Relaxed structures: C2/m Hf2Te(100) on P21/c MoO2(10-1)

3 cells of Hf2Te(100) on 4 of MoO2(10-1), with [001] along [010]; the film is strained by −0.6% and −3.0% in the plane and +1.0% along its normal. The learned potential PET-MAD placed the film on the substrate, for up to three pairs of terminations. DFT then relaxed up to 6 Å on each side of the interface, with the rest of the substrate held and the rest of the film rigid, and the same atoms of each slab alone.

The interface (48 Hf, 40 Mo, 80 O and 24 Te atoms), relaxed in r2SCAN+rVV10:
192
Lattice="9.7303 0 0 0 11.1374 0 0 0 40.32" pbc="T T F"
O 2.502 3.88 6.852
O 7.368 3.88 6.852
O 2.502 9.448 6.852
O 7.368 9.448 6.852
O 3.004 1.195 7.15
O 7.869 1.195 7.15
O 3.004 6.764 7.15
O 7.869 6.764 7.15
Mo 2.446 5.237 8.17
Mo 7.311 5.237 8.17
Mo 2.446 10.806 8.17
Mo 7.311 10.806 8.17
Mo 2.501 2.646 8.316
Mo 7.366 2.646 8.316
Mo 2.501 8.215 8.316
Mo 7.366 8.215 8.316
O 1.345 1.166 9.043
O 6.21 1.166 9.043
O 1.345 6.735 9.043
O 6.21 6.735 9.043
O 1.301 3.983 9.206
O 6.166 3.983 9.206
O 1.301 9.552 9.206
O 6.166 9.552 9.206
O 3.786 5.324 9.468
O 8.651 5.324 9.468
O 3.786 10.893 9.468
O 8.651 10.893 9.468
O 3.866 2.633 9.593
O 8.732 2.633 9.593
O 3.866 8.202 9.593
O 8.732 8.202 9.593
Mo 0.01 1.041 10.577
Mo 4.875 1.041 10.577
Mo 0.01 6.609 10.577
Mo 4.875 6.609 10.577
Mo 4.824 4.136 10.698
Mo 9.689 4.136 10.698
Mo 4.824 9.704 10.698
Mo 9.689 9.704 10.698
O 0.969 2.561 11.557
O 5.834 2.561 11.557
O 0.969 8.13 11.557
O 5.834 8.13 11.557
O 1.082 5.424 11.716
O 5.948 5.424 11.716
O 1.082 10.992 11.716
O 5.948 10.992 11.716
O 3.488 1.197 11.895
O 8.353 1.197 11.895
O 3.488 6.765 11.895
O 8.353 6.765 11.895
O 3.401 4.048 12.054
O 8.266 4.048 12.054
O 3.401 9.617 12.054
O 8.266 9.617 12.054
Mo 2.395 2.472 12.957
Mo 7.26 2.472 12.957
Mo 2.395 8.04 12.957
Mo 7.26 8.04 12.957
Mo 2.471 0.005 13.12
Mo 7.336 0.005 13.12
Mo 2.471 5.574 13.12
Mo 7.336 5.574 13.12
O 1.443 4.002 14.05
O 6.367 3.995 14.022
O 6.357 9.562 14.039
O 1.472 9.565 14.051
O 1.377 1.294 14.188
O 6.275 1.281 14.178
O 3.862 2.664 14.237
O 1.364 6.859 14.185
O 6.289 6.857 14.192
O 3.847 8.2 14.243
O 8.645 8.212 14.338
O 8.625 2.635 14.357
O 3.978 5.484 14.402
O 3.954 11.052 14.419
O 8.728 5.482 14.537
O 8.771 11.05 14.491
Mo 4.889 9.473 15.348
Mo 4.863 1.478 15.444
Mo 4.948 3.932 15.366
Mo 0.001 9.487 15.418
Mo 9.666 1.44 15.537
Mo 9.656 3.911 15.488
Mo 4.868 7.004 15.454
Mo 9.64 7.01 15.543
O 3.341 4.061 16.55
O 0.86 5.451 16.543
O 0.934 11.034 16.534
O 5.684 11.031 16.487
O 3.312 1.355 16.629
O 5.775 5.453 16.563
O 3.281 6.888 16.586
O 0.953 2.711 16.706
O 5.86 2.698 16.667
O 0.957 8.264 16.689
O 5.774 8.261 16.71
O 3.366 9.617 16.657
O 8.348 9.667 16.848
O 8.258 1.265 16.923
O 8.241 4.011 16.975
O 8.233 6.941 16.998
Mo 2.445 5.436 17.637
Mo 7.131 10.936 17.734
Mo 2.454 11.061 17.679
Mo 2.503 2.771 17.758
Mo 2.473 8.254 17.759
Mo 7.214 8.389 17.937
Mo 7.155 5.463 17.963
Mo 7.221 2.589 18.052
O 2.924 6.754 19.037
O 2.91 1.35 19.093
O 3.251 4.181 19.058
O 2.801 9.71 19.126
O 5.732 10.107 19.147
O 5.764 5.54 19.539
O 5.745 2.267 19.566
Hf 6.548 0.418 20.514
Te 8.883 2.098 20.539
Hf 3.938 5.633 20.498
Te 8.971 5.645 20.519
Hf 6.708 7.294 20.507
Te 8.645 9.465 20.489
Hf 4.241 9.591 20.524
Hf 4.025 2.126 20.658
Hf 6.578 3.923 20.66
O 4.759 7.635 20.904
Te 2.126 0.16 21.645
Te 1.965 7.689 21.584
Te 2.05 3.873 21.679
Hf 9.316 0.219 22.787
Hf 9.265 7.603 22.799
Hf 9.305 3.879 22.864
Hf 4.653 7.595 23.15
Hf 6.98 9.512 23.143
Hf 4.716 0.198 23.171
Hf 6.969 2.068 23.248
Hf 4.683 3.951 23.194
Hf 6.991 5.738 23.228
Hf 2.236 5.806 23.712
Hf 2.247 9.453 23.749
Hf 2.221 2.018 23.757
Te 9.476 5.773 25.046
Te 9.458 9.476 25.006
Te 9.47 2.027 25.066
Hf 7.393 0.196 25.712
Hf 5.087 2.035 25.739
Hf 7.393 3.908 25.712
Hf 5.087 5.748 25.739
Hf 7.393 7.621 25.712
Hf 5.087 9.46 25.739
Te 2.854 0.19 25.825
Te 2.854 3.903 25.825
Te 2.854 7.615 25.825
Te 8.894 0.166 28.31
Te 8.894 3.879 28.31
Te 8.894 7.591 28.31
Hf 4.356 0.157 28.425
Hf 6.664 2.031 28.403
Hf 4.356 3.869 28.425
Hf 6.664 5.744 28.403
Hf 4.356 7.582 28.425
Hf 6.664 9.456 28.403
Te 2.271 2.023 29.105
Te 2.271 5.735 29.105
Te 2.271 9.448 29.105
Hf 9.461 2.023 30.462
Hf 9.461 5.736 30.462
Hf 9.461 9.448 30.462
Hf 6.997 0.17 30.8
Hf 6.997 3.882 30.8
Hf 6.997 7.595 30.8
Hf 4.735 2.025 30.978
Hf 4.735 5.737 30.978
Hf 4.735 9.45 30.978
Hf 2.26 0.167 31.34
Hf 2.26 3.879 31.34
Hf 2.26 7.592 31.34
Te 9.479 0.167 32.709
Te 9.479 3.879 32.709
Te 9.479 7.592 32.709
Hf 7.311 2.024 33.113
Hf 7.311 5.736 33.113
Hf 7.311 9.449 33.113
Hf 5.04 0.167 33.367
Hf 5.04 3.879 33.367
Hf 5.04 7.591 33.367
Te 2.842 2.023 33.495
Te 2.842 5.736 33.495
Te 2.842 9.448 33.495

The strained slab of C2/m Hf2Te(100) alone (48 Hf and 24 Te atoms), relaxed in r2SCAN+rVV10:
72
Lattice="9.7303 0 0 0 11.1374 0 0 0 25.92" pbc="T T F"
Te 8.896 1.288 6.521
Te 8.896 5.001 6.521
Te 8.896 8.713 6.522
Hf 6.702 3.144 6.808
Hf 6.702 6.856 6.808
Hf 6.702 10.569 6.808
Hf 4.417 1.287 6.912
Hf 4.417 5 6.912
Hf 4.417 8.712 6.912
Te 2.276 3.143 7.215
Te 2.276 6.856 7.215
Te 2.276 10.568 7.216
Hf 9.598 3.146 8.685
Hf 9.599 6.858 8.686
Hf 9.599 10.571 8.686
Hf 7.104 1.288 9.134
Hf 7.104 5.001 9.134
Hf 7.104 8.713 9.134
Hf 4.837 3.142 9.18
Hf 4.837 6.855 9.18
Hf 4.837 10.567 9.18
Hf 2.369 1.287 9.506
Hf 2.369 5 9.506
Hf 2.369 8.712 9.506
Te 9.605 1.29 10.904
Te 9.605 5.003 10.904
Te 9.605 8.715 10.904
Hf 5.219 1.277 11.65
Hf 7.525 3.15 11.624
Hf 5.219 4.989 11.65
Hf 7.525 6.863 11.624
Hf 5.219 8.702 11.65
Hf 7.525 10.575 11.624
Te 2.986 3.145 11.736
Te 2.986 6.857 11.736
Te 2.986 10.569 11.736
Te 9.026 3.121 14.222
Te 9.026 6.833 14.222
Te 9.026 10.546 14.222
Hf 6.797 1.273 14.314
Hf 4.488 3.111 14.336
Hf 6.797 4.986 14.314
Hf 4.488 6.824 14.336
Hf 6.797 8.698 14.314
Hf 4.488 10.536 14.336
Te 2.404 1.265 15.017
Te 2.404 4.977 15.017
Te 2.404 8.69 15.017
Hf 9.594 1.265 16.373
Hf 9.594 4.978 16.373
Hf 9.594 8.69 16.373
Hf 7.13 3.124 16.711
Hf 7.13 6.837 16.711
Hf 7.13 10.549 16.711
Hf 4.868 1.267 16.889
Hf 4.868 4.979 16.889
Hf 4.868 8.691 16.889
Hf 2.392 3.121 17.252
Hf 2.392 6.834 17.252
Hf 2.392 10.546 17.252
Te 9.611 3.121 18.62
Te 9.611 6.834 18.62
Te 9.611 10.546 18.62
Hf 7.443 1.266 19.025
Hf 7.443 4.978 19.025
Hf 7.443 8.691 19.025
Hf 5.173 3.121 19.278
Hf 5.173 6.833 19.278
Hf 5.173 10.546 19.278
Te 2.974 1.265 19.406
Te 2.974 4.978 19.406
Te 2.974 8.69 19.406
